Relaxed surfaces of Ni5Cu2Zn6 (I-43m)

Miller indices refer to the conventional cell with roughly a = 8.5 Å. A slab's termination, or an adsorbate's site, needn't be the most stable one. Unless it was free, the lattice is the bulk crystal's, which may come from another functional.

A (110) slab (8 Cu, 20 Ni and 24 Zn atoms), relaxed in RPBE:
52
Lattice="7.5977 0 0 -2.5326 7.1632 0 0 0 25.0974" pbc="T T F"
Zn 2.814 1.228 7.212
Zn 0.22 3.062 7.212
Zn 2.711 3.835 7.252
Ni 5.698 1.281 7.433
Ni -0.692 5.799 7.433
Ni 4.18 5.912 7.45
Zn 5.346 3.774 7.589
Zn 1.776 6.298 7.589
Cu 0.481 0.68 8.099
Zn 4.244 2.021 9.396
Ni 1.77 2.503 9.416
Ni 6.717 2.452 9.418
Zn 0.491 4.675 9.396
Ni 0.073 7.151 9.418
Cu 5.973 0.002 9.488
Ni 3.296 4.662 9.538
Cu -1.989 5.632 9.488
Cu 0.523 0.739 10.691
Zn 5.287 3.705 11.162
Zn 1.731 6.22 11.162
Zn 2.907 1.279 11.553
Zn 0.236 3.167 11.553
Ni 4.213 5.958 11.59
Ni 5.833 1.269 11.668
Ni -0.747 5.922 11.668
Zn 2.754 3.895 11.873
Zn 0.222 0.313 13.225
Ni 4.318 2.341 13.429
Ni 0.767 4.851 13.429
Ni 1.68 2.376 13.508
Zn 5.44 4.86 13.544
Zn 2.769 6.749 13.544
Zn 2.754 0.124 13.935
Zn -0.802 2.638 13.935
Cu 3.055 4.321 14.407
Ni 0.764 1.08 15.559
Cu 3.076 2.051 15.609
Cu 0.908 3.584 15.609
Zn 5.556 1.093 15.702
Ni 5.138 3.569 15.68
Zn -0.821 5.602 15.702
Ni 1.652 6.034 15.68
Ni 4.303 6.085 15.682
Cu 3.013 4.261 16.998
Zn 2.813 0.192 17.509
Zn -0.757 2.716 17.509
Ni 1.648 2.33 17.648
Ni 4.373 2.218 17.665
Ni 0.633 4.862 17.665
Zn 0.179 0.253 17.846
Zn 5.346 4.809 17.885
Zn 2.752 6.644 17.885

A (110) slab with H added as an adsorbate (8 Cu, 1 H, 20 Ni and 24 Zn atoms), relaxed in RPBE with the first 35 atoms held:
53
Lattice="7.5977 0 0 -2.5326 7.1632 0 0 0 25.0974" pbc="T T F"
Zn 2.814 1.228 5.962
Zn 0.22 3.062 5.962
Zn 2.711 3.835 6.002
Ni 5.698 1.281 6.183
Ni -0.692 5.799 6.183
Ni 4.18 5.912 6.2
Zn 5.346 3.774 6.339
Zn 1.776 6.298 6.339
Cu 0.481 0.68 6.849
Zn 4.244 2.021 8.146
Zn 0.491 4.675 8.146
Cu 5.973 0.002 8.238
Ni 1.77 2.503 8.166
Ni 6.717 2.452 8.168
Cu -1.989 5.632 8.238
Ni 0.073 7.151 8.168
Ni 3.296 4.662 8.288
Cu 0.523 0.739 9.441
Zn 5.287 3.705 9.912
Zn 1.731 6.22 9.912
Zn 2.907 1.279 10.303
Zn 0.236 3.167 10.303
Ni 4.213 5.958 10.34
Ni 5.833 1.269 10.418
Ni -0.747 5.922 10.418
Zn 2.754 3.895 10.623
Zn 0.222 0.313 11.975
Ni 4.318 2.341 12.179
Ni 0.767 4.851 12.179
Ni 1.68 2.376 12.258
Zn 5.44 4.86 12.294
Zn 2.769 6.749 12.294
Zn 2.754 0.124 12.685
Zn -0.802 2.638 12.685
Cu 3.055 4.321 13.157
Ni 0.779 1.077 14.305
Cu 0.906 3.585 14.344
Zn 5.564 1.093 14.436
Cu 3.071 2.058 14.368
Ni 5.147 3.567 14.437
Ni 1.639 6.043 14.424
Ni 4.286 6.077 14.437
Zn -0.825 5.591 14.463
Cu 3.036 4.262 15.753
Zn 2.759 0.199 16.203
Zn -0.775 2.719 16.261
Ni 4.382 2.189 16.413
Ni 0.681 4.834 16.445
Ni 1.621 2.383 16.457
Zn 0.145 0.264 16.566
Zn 5.339 4.83 16.629
Zn 2.706 6.67 16.628
H 1.131 3.615 17.447

A (110) slab with H added as an adsorbate (8 Cu, 1 H, 20 Ni and 24 Zn atoms), relaxed in RPBE with the first 35 atoms held:
53
Lattice="7.5977 0 0 -2.5326 7.1632 0 0 0 25.0974" pbc="T T F"
Zn 2.814 1.228 5.962
Zn 0.22 3.062 5.962
Zn 2.711 3.835 6.002
Ni 5.698 1.281 6.183
Ni -0.692 5.799 6.183
Ni 4.18 5.912 6.2
Zn 5.346 3.774 6.339
Zn 1.776 6.298 6.339
Cu 0.481 0.68 6.849
Zn 4.244 2.021 8.146
Zn 0.491 4.675 8.146
Cu 5.973 0.002 8.238
Ni 1.77 2.503 8.166
Ni 6.717 2.452 8.168
Cu -1.989 5.632 8.238
Ni 0.073 7.151 8.168
Ni 3.296 4.662 8.288
Cu 0.523 0.739 9.441
Zn 5.287 3.705 9.912
Zn 1.731 6.22 9.912
Zn 2.907 1.279 10.303
Zn 0.236 3.167 10.303
Ni 4.213 5.958 10.34
Ni 5.833 1.269 10.418
Ni -0.747 5.922 10.418
Zn 2.754 3.895 10.623
Zn 0.222 0.313 11.975
Ni 4.318 2.341 12.179
Ni 0.767 4.851 12.179
Ni 1.68 2.376 12.258
Zn 5.44 4.86 12.294
Zn 2.769 6.749 12.294
Zn 2.754 0.124 12.685
Zn -0.802 2.638 12.685
Cu 3.055 4.321 13.157
Ni 0.784 1.077 14.3
Cu 0.91 3.584 14.343
Zn 5.569 1.097 14.42
Cu 3.078 2.058 14.366
Ni 5.128 3.57 14.445
Zn -0.818 5.587 14.433
Ni 1.646 6.041 14.41
Ni 4.277 6.064 14.471
Cu 3.054 4.268 15.832
Zn 2.726 0.17 16.214
Zn -0.769 2.719 16.258
Ni 4.393 2.138 16.41
Ni 1.631 2.359 16.429
Ni 0.673 4.845 16.433
Zn 0.125 0.285 16.565
Zn 5.427 4.858 16.612
Zn 2.687 6.725 16.612
H 1.774 3.823 17.201

A (110) slab with H added as an adsorbate (8 Cu, 1 H, 20 Ni and 24 Zn atoms), relaxed in RPBE with the first 35 atoms held:
53
Lattice="7.5977 0 0 -2.5326 7.1632 0 0 0 25.0974" pbc="T T F"
Zn 2.814 1.228 5.962
Zn 0.22 3.062 5.962
Zn 2.711 3.835 6.002
Ni 5.698 1.281 6.183
Ni -0.692 5.799 6.183
Ni 4.18 5.912 6.2
Zn 5.346 3.774 6.339
Zn 1.776 6.298 6.339
Cu 0.481 0.68 6.849
Zn 4.244 2.021 8.146
Zn 0.491 4.675 8.146
Cu 5.973 0.002 8.238
Ni 1.77 2.503 8.166
Ni 6.717 2.452 8.168
Cu -1.989 5.632 8.238
Ni 0.073 7.151 8.168
Ni 3.296 4.662 8.288
Cu 0.523 0.739 9.441
Zn 5.287 3.705 9.912
Zn 1.731 6.22 9.912
Zn 2.907 1.279 10.303
Zn 0.236 3.167 10.303
Ni 4.213 5.958 10.34
Ni 5.833 1.269 10.418
Ni -0.747 5.922 10.418
Zn 2.754 3.895 10.623
Zn 0.222 0.313 11.975
Ni 4.318 2.341 12.179
Ni 0.767 4.851 12.179
Ni 1.68 2.376 12.258
Zn 5.44 4.86 12.294
Zn 2.769 6.749 12.294
Zn 2.754 0.124 12.685
Zn -0.802 2.638 12.685
Cu 3.055 4.321 13.157
Ni 0.779 1.034 14.269
Cu 3.055 2.062 14.37
Cu 0.893 3.564 14.37
Ni 5.15 3.562 14.432
Ni 1.647 6.027 14.417
Zn 5.584 1.095 14.481
Zn -0.832 5.603 14.465
Ni 4.296 6.083 14.473
Cu 2.978 4.23 15.733
Zn 2.851 0.222 16.224
Zn -0.775 2.781 16.305
Ni 4.368 2.25 16.409
Ni 0.658 4.911 16.411
Ni 1.607 2.318 16.494
Zn 0.205 0.226 16.597
Zn 2.772 6.612 16.634
Zn 5.275 4.816 16.65
H 0.524 1.899 17.563

A (110) slab with OH added as an adsorbate (8 Cu, 1 H, 20 Ni, 1 O and 24 Zn atoms), relaxed in RPBE with the first 35 atoms held:
54
Lattice="7.5977 0 0 -2.5326 7.1632 0 0 0 25.0974" pbc="T T F"
Zn 2.814 1.228 5.962
Zn 0.22 3.062 5.962
Zn 2.711 3.835 6.002
Ni 5.698 1.281 6.183
Ni -0.692 5.799 6.183
Ni 4.18 5.912 6.2
Zn 5.346 3.774 6.339
Zn 1.776 6.298 6.339
Cu 0.481 0.68 6.849
Zn 4.244 2.021 8.146
Zn 0.491 4.675 8.146
Cu 5.973 0.002 8.238
Ni 1.77 2.503 8.166
Ni 6.717 2.452 8.168
Cu -1.989 5.632 8.238
Ni 0.073 7.151 8.168
Ni 3.296 4.662 8.288
Cu 0.523 0.739 9.441
Zn 5.287 3.705 9.912
Zn 1.731 6.22 9.912
Zn 2.907 1.279 10.303
Zn 0.236 3.167 10.303
Ni 4.213 5.958 10.34
Ni 5.833 1.269 10.418
Ni -0.747 5.922 10.418
Zn 2.754 3.895 10.623
Zn 0.222 0.313 11.975
Ni 4.318 2.341 12.179
Ni 0.767 4.851 12.179
Ni 1.68 2.376 12.258
Zn 5.44 4.86 12.294
Zn 2.769 6.749 12.294
Zn 2.754 0.124 12.685
Zn -0.802 2.638 12.685
Cu 3.055 4.321 13.157
Ni 0.773 1.092 14.336
Cu 3.092 2.072 14.387
Cu 0.943 3.557 14.384
Ni 5.153 3.558 14.428
Zn -0.8 5.529 14.366
Ni 1.659 6.036 14.412
Ni 4.317 6.091 14.396
Zn 5.538 1.099 14.505
Cu 3.028 4.312 15.701
Zn 2.717 0.158 16.049
Zn -0.717 2.722 16.21
Ni 0.62 4.906 16.409
Ni 4.37 2.32 16.539
Zn 0.111 0.269 16.587
Ni 1.705 2.348 16.557
Zn 5.42 4.85 16.592
Zn 2.703 6.623 16.639
O 3.059 2.319 17.996
H 3.068 3.183 18.442

A (110) slab with OH added as an adsorbate (8 Cu, 1 H, 20 Ni, 1 O and 24 Zn atoms), relaxed in RPBE with the first 35 atoms held:
54
Lattice="7.5977 0 0 -2.5326 7.1632 0 0 0 25.0974" pbc="T T F"
Zn 2.814 1.228 5.962
Zn 0.22 3.062 5.962
Zn 2.711 3.835 6.002
Ni 5.698 1.281 6.183
Ni -0.692 5.799 6.183
Ni 4.18 5.912 6.2
Zn 5.346 3.774 6.339
Zn 1.776 6.298 6.339
Cu 0.481 0.68 6.849
Zn 4.244 2.021 8.146
Zn 0.491 4.675 8.146
Cu 5.973 0.002 8.238
Ni 1.77 2.503 8.166
Ni 6.717 2.452 8.168
Cu -1.989 5.632 8.238
Ni 0.073 7.151 8.168
Ni 3.296 4.662 8.288
Cu 0.523 0.739 9.441
Zn 5.287 3.705 9.912
Zn 1.731 6.22 9.912
Zn 2.907 1.279 10.303
Zn 0.236 3.167 10.303
Ni 4.213 5.958 10.34
Ni 5.833 1.269 10.418
Ni -0.747 5.922 10.418
Zn 2.754 3.895 10.623
Zn 0.222 0.313 11.975
Ni 4.318 2.341 12.179
Ni 0.767 4.851 12.179
Ni 1.68 2.376 12.258
Zn 5.44 4.86 12.294
Zn 2.769 6.749 12.294
Zn 2.754 0.124 12.685
Zn -0.802 2.638 12.685
Cu 3.055 4.321 13.157
Ni 0.798 1.053 14.307
Cu 3.065 2.08 14.344
Zn 5.498 1.067 14.391
Cu 0.927 3.595 14.37
Ni 5.125 3.581 14.448
Ni 1.646 6.004 14.425
Zn -0.822 5.55 14.466
Ni 4.31 6.063 14.528
Cu 2.98 4.242 15.785
Zn 2.798 0.204 16.137
Zn -0.765 2.669 16.062
Ni 4.372 2.169 16.396
Ni 1.629 2.299 16.396
Ni 0.628 4.872 16.513
Zn 0.097 0.295 16.568
Zn 2.713 6.639 16.626
Zn 5.23 4.723 16.731
O -0.771 4.99 17.951
H -0.681 4.283 18.612

A (110) slab with OH added as an adsorbate (8 Cu, 1 H, 20 Ni, 1 O and 24 Zn atoms), relaxed in RPBE with the first 35 atoms held:
54
Lattice="7.5977 0 0 -2.5326 7.1632 0 0 0 25.0974" pbc="T T F"
Zn 2.814 1.228 5.962
Zn 0.22 3.062 5.962
Zn 2.711 3.835 6.002
Ni 5.698 1.281 6.183
Ni -0.692 5.799 6.183
Ni 4.18 5.912 6.2
Zn 5.346 3.774 6.339
Zn 1.776 6.298 6.339
Cu 0.481 0.68 6.849
Zn 4.244 2.021 8.146
Zn 0.491 4.675 8.146
Cu 5.973 0.002 8.238
Ni 1.77 2.503 8.166
Ni 6.717 2.452 8.168
Cu -1.989 5.632 8.238
Ni 0.073 7.151 8.168
Ni 3.296 4.662 8.288
Cu 0.523 0.739 9.441
Zn 5.287 3.705 9.912
Zn 1.731 6.22 9.912
Zn 2.907 1.279 10.303
Zn 0.236 3.167 10.303
Ni 4.213 5.958 10.34
Ni 5.833 1.269 10.418
Ni -0.747 5.922 10.418
Zn 2.754 3.895 10.623
Zn 0.222 0.313 11.975
Ni 4.318 2.341 12.179
Ni 0.767 4.851 12.179
Ni 1.68 2.376 12.258
Zn 5.44 4.86 12.294
Zn 2.769 6.749 12.294
Zn 2.754 0.124 12.685
Zn -0.802 2.638 12.685
Cu 3.055 4.321 13.157
Cu 3.064 2.038 14.344
Cu 0.941 3.586 14.341
Ni 0.719 1.07 14.375
Ni 5.122 3.536 14.388
Zn -0.801 5.578 14.394
Zn 5.551 1.046 14.484
Ni 1.676 6.05 14.465
Ni 4.329 6.061 14.522
Cu 3.025 4.277 15.749
Zn -0.722 2.677 16.113
Zn 2.768 0.207 16.208
Ni 4.348 2.267 16.383
Ni 1.67 2.363 16.405
Ni 0.579 4.847 16.403
Zn 5.46 4.722 16.559
Zn 0.236 0.26 16.7
Zn 2.573 6.545 16.753
O 3.925 6.984 18.14
H 6.235 0.591 18.691
